Relaxed structures: I4/mcm TlInTe2(110) on P63/mmc MoTe2(0001)

1 cell of TlInTe2(110) on 4 of MoTe2(0001), with [1-11] along [11-20]; the film is strained by +1.8% and −1.9% in the plane and +0.3% along its normal. The learned potential PET-MAD placed the film on the substrate, for up to three pairs of terminations. DFT then relaxed up to 6 Å on each side of the interface, with the rest of the substrate held and the rest of the film rigid, and the same atoms of each slab alone.

The interface (8 In, 16 Mo, 48 Te and 8 Tl atoms), relaxed in r2SCAN+rVV10:
80
Lattice="7.0916 0 0 -3.5458 6.1415 0 0 0 64.8" pbc="T T F"
Te 1.768 1.024 6.688
Te 5.314 1.024 6.688
Te -0.005 4.094 6.688
Te 3.541 4.094 6.688
Mo -0.007 2.048 8.477
Mo 3.539 2.048 8.477
Mo -1.78 5.119 8.477
Mo 1.766 5.119 8.477
Te 1.767 1.024 10.271
Te 5.313 1.024 10.271
Te -0.006 4.094 10.271
Te 3.54 4.094 10.271
Te 0 2.047 13.749
Te 3.546 2.047 13.749
Te -1.773 5.118 13.749
Te 1.773 5.118 13.749
Mo 1.773 1.024 15.544
Mo 5.319 1.024 15.544
Mo 0 4.094 15.544
Mo 3.546 4.094 15.544
Te 0 2.047 17.34
Te 3.546 2.047 17.34
Te -1.773 5.118 17.34
Te 1.773 5.118 17.34
Te 1.773 1.024 20.869
Te 5.319 1.024 20.869
Te 0 4.094 20.869
Te 3.546 4.094 20.869
Mo 0 2.047 22.664
Mo 3.546 2.047 22.664
Mo -1.773 5.118 22.664
Mo 1.773 5.118 22.664
Te 1.773 1.024 24.459
Te 5.319 1.024 24.459
Te 0 4.094 24.459
Te 3.546 4.094 24.459
Te 0.001 2.049 27.964
Te 3.547 2.05 27.968
Te -1.771 5.13 27.959
Te 1.776 5.128 27.96
Mo 0.001 4.1 29.747
Mo 1.772 1.03 29.766
Mo 5.321 1.03 29.765
Mo 3.55 4.103 29.75
Te -1.768 5.116 31.545
Te 1.775 5.116 31.542
Te 0 2.062 31.558
Te 3.546 2.063 31.552
Tl 3.646 0.021 34.707
Te 0.133 0.01 35.113
In -0.712 1.547 37.309
Te 3.576 1.965 37.337
Te 0.237 4.195 37.336
In -2.566 4.614 37.31
Te 0.135 0.01 39.517
Tl 3.682 0.005 40.347
Tl 1.91 3.077 40.354
Te -1.641 3.079 41.183
Te 2.025 1.129 43.378
In -0.766 1.542 43.381
In -2.506 4.624 43.378
Te 1.794 5.034 43.379
Te -1.643 3.082 45.577
Tl 3.683 0.006 46.409
Tl 1.909 3.076 46.402
Te 0.132 0.008 47.237
In -0.733 1.553 49.432
Te 3.567 1.963 49.433
Te 0.252 4.199 49.433
In -2.539 4.612 49.435
Te 0.13 0.011 51.631
Tl 3.682 0.005 52.456
Tl 1.91 3.077 52.463
Te -1.638 3.081 53.323
Te 2.015 1.125 55.475
In -0.793 1.546 55.528
In -2.474 4.617 55.533
Te 1.811 5.039 55.471
Te -1.647 3.072 57.724
Tl 1.906 3.094 58.085

The strained slab of I4/mcm TlInTe2(110) alone (8 In, 16 Te and 8 Tl atoms), relaxed in r2SCAN+rVV10:
32
Lattice="7.0916 0 0 -3.5458 6.1415 0 0 0 38.4" pbc="T T F"
Tl 3.672 0.022 7.519
Te -3.423 6.14 7.888
In -0.702 1.546 10.078
Te 3.581 1.963 10.136
Te 0.242 4.197 10.13
In -2.566 4.613 10.082
Te 0.136 0.01 12.288
Tl 3.681 0.004 13.143
Tl 1.909 3.076 13.15
Te -1.642 3.078 13.979
Te 2.023 1.127 16.174
In -0.767 1.54 16.177
In -2.507 4.623 16.174
Te 1.793 5.033 16.175
Te -1.644 3.08 18.372
Tl 3.682 0.005 19.205
Tl 1.908 3.075 19.198
Te 0.131 0.007 20.033
In -0.734 1.552 22.228
Te 3.566 1.962 22.229
Te 0.251 4.198 22.229
In -2.54 4.611 22.231
Te 0.129 0.01 24.427
Tl 3.681 0.004 25.252
Tl 1.909 3.076 25.259
Te -1.639 3.08 26.119
Te 2.014 1.124 28.271
In -0.794 1.544 28.324
In -2.475 4.616 28.329
Te 1.81 5.037 28.267
Te -1.648 3.071 30.52
Tl 1.905 3.093 30.881
